Relaxed structures from a DFT study of ZrCl4 adsorbed on bare Pt(111)

They can include metastable forms and reference structures, such as a clean host or a free molecule. Learned potentials proposed many of the starting structures, and made any amorphous part.

A slab (Cl4Pt64Zr), relaxed in r2SCAN+rVV10 with the first 32 atoms held:
69
Lattice="11.1024 0 0 -5.5512 9.615 0 0 0 28" pbc="T T F"
Pt 0 1.603 5
Pt 2.776 1.603 5
Pt 5.551 1.603 5
Pt 8.327 1.603 5
Pt -1.388 4.006 5
Pt 1.388 4.006 5
Pt 4.163 4.006 5
Pt 6.939 4.006 5
Pt -2.776 6.41 5
Pt 0 6.41 5
Pt 2.776 6.41 5
Pt 5.551 6.41 5
Pt -4.163 8.814 5
Pt -1.388 8.814 5
Pt 1.388 8.814 5
Pt 4.163 8.814 5
Pt 1.388 0.801 7.266
Pt 4.163 0.801 7.266
Pt 6.939 0.801 7.266
Pt 9.715 0.801 7.266
Pt 0 3.205 7.266
Pt 2.776 3.205 7.266
Pt 5.551 3.205 7.266
Pt 8.327 3.205 7.266
Pt -1.388 5.609 7.266
Pt 1.388 5.609 7.266
Pt 4.163 5.609 7.266
Pt 6.939 5.609 7.266
Pt -2.776 8.012 7.266
Pt 0 8.012 7.266
Pt 2.776 8.012 7.266
Pt 5.551 8.012 7.266
Pt 0.002 0.028 9.522
Pt 2.77 0.027 9.504
Pt 5.542 0.013 9.498
Pt 8.324 0.013 9.501
Pt -1.37 2.409 9.539
Pt 4.147 2.423 9.535
Pt 6.934 2.417 9.497
Pt -2.783 4.822 9.484
Pt 0.01 4.82 9.508
Pt 5.524 4.809 9.527
Pt -4.172 7.225 9.492
Pt -1.401 7.228 9.494
Pt 1.385 7.223 9.496
Pt 4.163 7.222 9.492
Pt 1.376 2.428 9.591
Pt 2.774 4.8 9.572
Pt 5.57 1.607 11.779
Pt 8.296 1.627 11.784
Pt 6.953 4.037 11.776
Pt -1.437 4.062 11.766
Pt -2.79 6.439 11.793
Pt -0.036 6.487 11.768
Pt 2.77 6.493 11.775
Pt 5.554 6.459 11.784
Pt -4.153 8.806 11.776
Pt -1.393 8.828 11.798
Pt 4.145 8.827 11.775
Pt 1.375 8.851 11.791
Pt -0.043 1.613 11.897
Pt 2.81 1.561 11.851
Pt 1.339 4.114 11.892
Pt 4.191 4.05 11.896
Zr 2.302 2.402 14.16
Cl -0.008 1.359 14.308
Cl 4.371 3.873 14.306
Cl 1.068 4.555 14.336
Cl 3.135 0.967 15.822

A slab (Cl4Pt64Zr), relaxed in r2SCAN+rVV10 with the first 32 atoms held:
69
Lattice="11.1024 0 0 -5.5512 9.615 0 0 0 28" pbc="T T F"
Pt 0 1.603 5
Pt 2.776 1.603 5
Pt 5.551 1.603 5
Pt 8.327 1.603 5
Pt -1.388 4.006 5
Pt 1.388 4.006 5
Pt 4.163 4.006 5
Pt 6.939 4.006 5
Pt -2.776 6.41 5
Pt 0 6.41 5
Pt 2.776 6.41 5
Pt 5.551 6.41 5
Pt -4.163 8.814 5
Pt -1.388 8.814 5
Pt 1.388 8.814 5
Pt 4.163 8.814 5
Pt 1.388 0.801 7.266
Pt 4.163 0.801 7.266
Pt 6.939 0.801 7.266
Pt 9.715 0.801 7.266
Pt 0 3.205 7.266
Pt 2.776 3.205 7.266
Pt 5.551 3.205 7.266
Pt 8.327 3.205 7.266
Pt -1.388 5.609 7.266
Pt 1.388 5.609 7.266
Pt 4.163 5.609 7.266
Pt 6.939 5.609 7.266
Pt -2.776 8.012 7.266
Pt 0 8.012 7.266
Pt 2.776 8.012 7.266
Pt 5.551 8.012 7.266
Pt -1.374 2.416 9.538
Pt 1.403 2.406 9.508
Pt 4.172 2.395 9.496
Pt 6.949 2.394 9.501
Pt -2.751 4.795 9.522
Pt 5.56 4.801 9.492
Pt -4.155 7.197 9.492
Pt -1.366 7.192 9.505
Pt 1.396 7.186 9.536
Pt 4.151 7.186 9.527
Pt -5.542 9.6 9.484
Pt -2.767 9.594 9.494
Pt 0.006 9.599 9.498
Pt 2.785 9.603 9.497
Pt 0.015 4.785 9.592
Pt 2.768 4.809 9.572
Pt 0.023 1.531 11.766
Pt 2.824 1.532 11.767
Pt 5.576 1.571 11.791
Pt 8.332 1.562 11.783
Pt 4.232 3.959 11.774
Pt 6.94 3.982 11.774
Pt -2.776 6.421 11.776
Pt 5.595 6.387 11.783
Pt -4.145 8.785 11.793
Pt -1.378 8.8 11.798
Pt 1.401 8.826 11.779
Pt 4.198 8.81 11.776
Pt 1.456 3.909 11.893
Pt -1.401 3.963 11.897
Pt 2.828 6.411 11.896
Pt -0.017 6.458 11.856
Zr 0.46 5.596 14.163
Cl 1.707 3.449 14.334
Cl -1.601 4.118 14.307
Cl 2.768 6.653 14.306
Cl -0.363 7.027 15.834

A slab (Cl4Pt64Zr), relaxed in rev-vdW-DF2 with the first 32 atoms held:
69
Lattice="11.1835 0 0 -5.5917 9.6852 0 0 0 28.2044" pbc="T T F"
Pt 0 1.615 5.037
Pt 2.796 1.615 5.037
Pt 5.591 1.615 5.037
Pt 8.388 1.615 5.037
Pt -1.398 4.035 5.037
Pt 1.398 4.035 5.037
Pt 4.193 4.035 5.037
Pt 6.99 4.035 5.037
Pt -2.796 6.457 5.037
Pt 0 6.457 5.037
Pt 2.796 6.457 5.037
Pt 5.592 6.457 5.037
Pt -4.193 8.878 5.037
Pt -1.398 8.878 5.037
Pt 1.398 8.878 5.037
Pt 4.193 8.878 5.037
Pt 1.398 0.807 7.319
Pt 4.193 0.807 7.319
Pt 6.99 0.807 7.319
Pt 9.786 0.807 7.319
Pt 0 3.228 7.319
Pt 2.796 3.228 7.319
Pt 5.592 3.228 7.319
Pt 8.388 3.228 7.319
Pt -1.398 5.65 7.319
Pt 1.398 5.65 7.319
Pt 4.193 5.65 7.319
Pt 6.99 5.65 7.319
Pt -2.796 8.07 7.319
Pt 0 8.07 7.319
Pt 2.796 8.07 7.319
Pt 5.592 8.07 7.319
Pt -1.386 2.435 9.606
Pt 1.412 2.424 9.576
Pt 4.202 2.414 9.565
Pt 6.999 2.413 9.57
Pt -2.772 4.832 9.591
Pt 2.787 4.845 9.636
Pt 5.6 4.838 9.562
Pt -1.38 7.248 9.571
Pt 1.406 7.242 9.601
Pt 4.181 7.241 9.597
Pt -4.188 7.252 9.562
Pt -5.584 9.673 9.555
Pt -2.789 9.667 9.564
Pt 0.005 9.672 9.568
Pt 2.804 9.676 9.566
Pt 0.014 4.823 9.655
Pt 0.022 1.551 11.848
Pt 2.842 1.552 11.85
Pt 5.615 1.589 11.873
Pt 8.392 1.58 11.866
Pt 4.259 3.994 11.857
Pt 6.991 4.016 11.856
Pt 5.632 6.438 11.866
Pt -2.797 6.471 11.857
Pt -0.018 6.509 11.933
Pt -4.178 8.855 11.874
Pt -1.389 8.869 11.88
Pt 1.41 8.894 11.861
Pt 4.225 8.878 11.858
Pt 1.464 3.947 11.972
Pt -1.408 3.998 11.979
Pt 2.843 6.46 11.978
Zr 0.465 5.616 14.256
Cl -1.606 4.156 14.41
Cl 2.766 6.693 14.406
Cl 1.711 3.48 14.456
Cl -0.337 7.021 15.964

A slab (Cl4Pt64Zr), relaxed in vdW-DF2 with the first 32 atoms held:
69
Lattice="11.6431 0 0 -5.8215 10.0832 0 0 0 29.3636" pbc="T T F"
Pt 0 1.681 5.243
Pt 2.911 1.681 5.243
Pt 5.821 1.681 5.243
Pt 8.732 1.681 5.243
Pt -1.456 4.201 5.243
Pt 1.456 4.201 5.243
Pt 4.366 4.201 5.243
Pt 7.277 4.201 5.243
Pt -2.911 6.722 5.243
Pt 0 6.722 5.243
Pt 2.911 6.722 5.243
Pt 5.821 6.722 5.243
Pt -4.366 9.243 5.243
Pt -1.456 9.243 5.243
Pt 1.456 9.243 5.243
Pt 4.366 9.243 5.243
Pt 1.456 0.84 7.62
Pt 4.366 0.84 7.62
Pt 7.277 0.84 7.62
Pt 10.188 0.84 7.62
Pt 0 3.361 7.62
Pt 2.911 3.361 7.62
Pt 5.821 3.361 7.62
Pt 8.732 3.361 7.62
Pt -1.456 5.882 7.62
Pt 1.456 5.882 7.62
Pt 4.366 5.882 7.62
Pt 7.277 5.882 7.62
Pt -2.911 8.402 7.62
Pt 0 8.402 7.62
Pt 2.911 8.402 7.62
Pt 5.821 8.402 7.62
Pt -4.356 7.557 9.946
Pt -5.817 10.078 9.945
Pt -1.449 2.542 10.002
Pt 1.463 2.528 9.957
Pt 4.36 2.517 9.956
Pt 7.274 2.512 9.959
Pt -2.892 5.034 9.992
Pt -0.003 5.034 10.035
Pt 5.817 5.042 9.952
Pt 2.897 5.054 10.009
Pt -1.424 7.545 9.983
Pt 1.451 7.53 10.009
Pt 4.34 7.544 9.994
Pt -2.898 10.072 9.97
Pt -0.001 10.067 9.959
Pt 2.909 10.069 9.953
Pt 0.042 1.639 12.35
Pt 8.707 1.632 12.341
Pt 7.236 4.179 12.334
Pt 5.872 6.716 12.344
Pt 1.432 9.245 12.35
Pt 4.402 9.27 12.342
Pt 5.802 1.646 12.365
Pt 2.913 1.67 12.372
Pt 1.465 4.166 12.437
Pt 4.379 4.152 12.351
Pt -2.911 6.756 12.352
Pt -4.343 9.239 12.369
Pt -1.445 9.214 12.389
Pt -1.498 4.149 12.46
Pt -0.007 6.703 12.545
Pt 2.965 6.733 12.455
Cl -1.605 4.271 14.969
Zr 0.64 5.586 14.993
Cl 2.907 6.863 14.964
Cl 1.733 3.684 15.986
Cl -0.226 7.101 16.616
